Relaxed structures: Fm-3m TiN(100) on R-3m B6As(10-11)

6 cells of TiN(100) on 2 of B6As(10-11), with [011] along [1-210]; the film is strained by +2.4% and −3.4% in the plane and +0.3% along its normal. The learned potential PET-MAD placed the film on the substrate, for up to three pairs of terminations. DFT then relaxed up to 6 Å on each side of the interface, with the rest of the substrate held and the rest of the film rigid, and the same atoms of each slab alone.

The interface (16 As, 96 B, 36 N and 36 Ti atoms), relaxed in r2SCAN+rVV10:
184
Lattice="-3.5378 5.0061 0 -7.0838 -5.0061 0 0 0 44.8" pbc="T T F"
As -6.36 -0.746 6.657
As -4.587 4.26 6.657
B -7.251 2.381 7.521
B -1.94 2.381 7.521
B -8.611 1.417 7.604
B -3.3 1.417 7.604
B -5.266 -1.924 7.935
B -7.105 0.684 7.936
B -1.794 0.684 7.936
B -3.493 3.082 7.935
B -7.905 -3.062 8.805
B -9.067 -1.422 8.804
B -3.756 -1.422 8.804
B -6.132 1.944 8.805
B -6.189 -3.205 8.888
B -8.625 0.242 8.89
B -3.314 0.242 8.89
B -4.416 1.801 8.888
B -5.207 -1.964 9.703
B -7.126 0.757 9.703
B -1.815 0.757 9.703
B -3.434 3.042 9.703
B -3.649 -2.576 10.165
B -1.876 2.43 10.165
B -5.094 -3.599 10.389
B -3.321 1.407 10.389
As -6.187 -0.618 10.79
As -0.876 -0.618 10.79
As -7.966 -1.876 11.748
As -2.655 -1.876 11.748
B -5.508 -3.893 12.108
B -3.735 1.113 12.108
B -6.973 -4.928 12.362
B -5.2 0.078 12.362
B -7.01 -3.26 12.82
B -8.951 -0.513 12.82
B -3.641 -0.513 12.82
B -5.237 1.746 12.82
B -5.508 -2.73 13.61
B -7.95 0.725 13.61
B -2.639 0.725 13.61
B -3.735 2.276 13.61
B -5.105 -1.017 13.758
B -6.201 0.533 13.758
B -0.89 0.533 13.758
B -3.332 3.989 13.758
B -6.973 -3.234 14.549
B -8.914 -0.487 14.549
B -3.604 -0.487 14.549
B -5.2 1.772 14.549
B -5.414 -3.826 15.006
B -3.641 1.18 15.006
B -6.878 -4.861 15.26
B -5.105 0.145 15.26
As -7.958 -1.871 15.62
As -2.648 -1.871 15.62
As -4.428 -3.129 16.595
As -2.655 1.877 16.595
B -5.508 -0.14 16.955
B -0.198 -0.14 16.955
B -6.973 -1.175 17.209
B -1.662 -1.175 17.209
B -5.414 -1.766 17.666
B -7.01 0.493 17.666
B -1.699 0.493 17.666
B -3.641 3.24 17.666
B -7.281 -3.983 18.457
B -9.723 -0.528 18.457
B -4.412 -0.528 18.457
B -5.508 1.023 18.457
B -6.878 -2.27 18.605
B -7.974 -0.719 18.605
B -2.663 -0.719 18.605
B -5.105 2.736 18.605
B -5.377 -1.74 19.395
B -6.973 0.519 19.395
B -1.662 0.519 19.395
B -3.604 3.266 19.395
B -5.414 -0.073 19.853
B -0.103 -0.073 19.853
B -6.878 -1.108 20.107
B -1.567 -1.108 20.107
As -4.416 -3.121 20.424
As -2.646 1.883 20.496
As -6.213 -4.391 21.443
As -4.407 0.639 21.441
B -7.358 -1.447 21.738
B -3.351 -2.368 21.913
B -1.919 -1.356 21.874
B -8.805 -2.469 22.158
B -7.216 -3.049 22.522
B -8.821 -0.778 22.522
B -3.436 -0.73 22.52
B -5.373 2.011 22.52
B -6.18 -1.759 23.078
B -7.258 -0.233 23.078
B -4.482 -1.986 23.163
B -6.906 1.444 23.163
B -2.025 -0.266 23.582
B -1.51 1.497 23.649
B -2.631 3.083 23.649
B -4.465 3.186 23.581
B -6.96 -2.874 24.245
B -8.569 -0.596 24.245
B -3.65 -0.877 24.26
B -5.583 1.858 24.259
B -6.945 -1.156 24.542
B -3.685 -2.605 24.602
B -8.42 -2.198 25.005
B -2.167 -1.532 24.975
As -5.53 -3.909 25.241
As -5.101 0.148 25.229
Ti -8.478 -2.241 27.316
Ti -5.458 3.647 27.288
N -1.652 0.7 27.508
N -3.427 3.212 27.509
N -6.412 -2.578 27.635
N -3.969 -1.013 27.64
Ti -6.103 -0.562 27.596
N -8.107 -0.181 27.634
Ti -10.162 0.323 27.563
Ti -3.773 1.084 27.569
N -5.816 1.6 27.641
Ti -7.821 1.977 27.611
N -10.205 0.292 29.631
N -3.718 1.123 29.619
Ti -6.419 -2.617 29.685
N -8.45 -2.221 29.672
Ti -3.965 -0.975 29.683
N -6.073 -0.541 29.655
Ti -8.145 -0.174 29.685
Ti -1.647 0.705 29.663
Ti -5.779 1.591 29.683
N -7.849 1.957 29.653
Ti -3.421 3.215 29.663
N -5.473 3.636 29.677
Ti -3.72 1.122 31.747
N -6.373 -2.628 31.822
Ti -8.44 -2.214 31.794
N -4.008 -0.959 31.822
Ti -6.073 -0.542 31.773
N -8.14 -0.128 31.822
Ti -10.2 0.295 31.751
N -1.649 0.709 31.811
N -5.778 1.545 31.822
Ti -7.843 1.961 31.767
N -3.418 3.212 31.811
Ti -5.48 3.631 31.798
Ti -6.371 -2.628 33.933
N -8.434 -2.212 33.904
Ti -4.01 -0.959 33.933
N -6.073 -0.543 33.904
Ti -8.14 -0.125 33.933
N -10.203 0.292 33.904
Ti -1.649 0.709 33.933
N -3.712 1.126 33.904
Ti -5.779 1.544 33.933
N -7.842 1.96 33.904
Ti -3.418 3.213 33.933
N -5.481 3.629 33.904
N -6.37 -2.63 36.036
Ti -8.437 -2.213 36.017
N -4.009 -0.961 36.036
Ti -6.076 -0.544 36.017
N -8.139 -0.127 36.036
Ti -10.206 0.29 36.017
N -1.648 0.707 36.036
Ti -3.714 1.124 36.017
N -5.778 1.542 36.036
Ti -7.844 1.959 36.017
N -3.417 3.21 36.036
Ti -5.483 3.627 36.017
Ti -6.37 -2.631 38.021
Ti -4.009 -0.962 38.021
Ti -8.139 -0.128 38.021
Ti -1.647 0.707 38.021
Ti -5.778 1.541 38.021
Ti -3.416 3.21 38.021
N -8.434 -2.212 38.206
N -6.073 -0.543 38.206
N -10.203 0.291 38.206
N -3.711 1.126 38.206
N -7.842 1.96 38.206
N -5.48 3.629 38.206

The strained slab of Fm-3m TiN(100) alone (36 N and 36 Ti atoms), relaxed in r2SCAN+rVV10:
72
Lattice="-3.5378 5.0061 0 -7.0838 -5.0061 0 0 0 24" pbc="T T F"
N -6.346 -2.613 6.664
N -3.985 -0.945 6.664
N -8.115 -0.11 6.664
N -1.624 0.724 6.664
N -5.754 1.558 6.664
N -3.393 3.227 6.664
Ti -8.411 -2.196 6.838
Ti -6.05 -0.527 6.838
Ti -10.181 0.307 6.838
Ti -3.689 1.141 6.838
Ti -7.819 1.975 6.838
Ti -5.458 3.644 6.838
N -8.411 -2.196 8.815
N -6.05 -0.527 8.815
N -10.18 0.307 8.815
N -3.689 1.142 8.815
N -7.819 1.976 8.815
N -5.458 3.645 8.815
Ti -6.346 -2.613 8.856
Ti -3.985 -0.944 8.856
Ti -8.115 -0.11 8.857
Ti -1.623 0.725 8.857
Ti -5.754 1.559 8.857
Ti -3.392 3.228 8.857
Ti -8.411 -2.196 10.908
Ti -6.05 -0.527 10.908
Ti -10.18 0.308 10.908
Ti -3.688 1.142 10.908
Ti -7.819 1.976 10.908
Ti -5.457 3.645 10.909
N -6.346 -2.613 10.97
N -3.984 -0.944 10.97
N -8.115 -0.11 10.97
N -1.623 0.724 10.97
N -5.753 1.559 10.97
N -3.392 3.228 10.97
N -8.41 -2.196 13.045
N -6.048 -0.527 13.045
N -10.179 0.307 13.045
N -3.687 1.142 13.045
N -7.817 1.976 13.045
N -5.456 3.645 13.045
Ti -6.347 -2.612 13.074
Ti -3.985 -0.943 13.074
Ti -8.116 -0.109 13.074
Ti -1.624 0.725 13.074
Ti -5.754 1.56 13.074
Ti -3.393 3.228 13.074
N -6.346 -2.614 15.177
Ti -8.412 -2.197 15.158
N -3.984 -0.946 15.177
Ti -6.051 -0.528 15.158
N -8.114 -0.111 15.177
Ti -10.181 0.306 15.158
N -1.623 0.723 15.177
Ti -3.69 1.14 15.158
N -5.753 1.557 15.177
Ti -7.82 1.975 15.158
N -3.392 3.226 15.177
Ti -5.458 3.643 15.158
Ti -6.345 -2.615 17.161
Ti -3.984 -0.946 17.161
Ti -8.114 -0.112 17.161
Ti -1.623 0.722 17.161
Ti -5.753 1.557 17.161
Ti -3.392 3.225 17.161
N -8.409 -2.196 17.347
N -6.048 -0.527 17.347
N -10.178 0.307 17.347
N -3.687 1.141 17.347
N -7.817 1.976 17.347
N -5.456 3.644 17.347
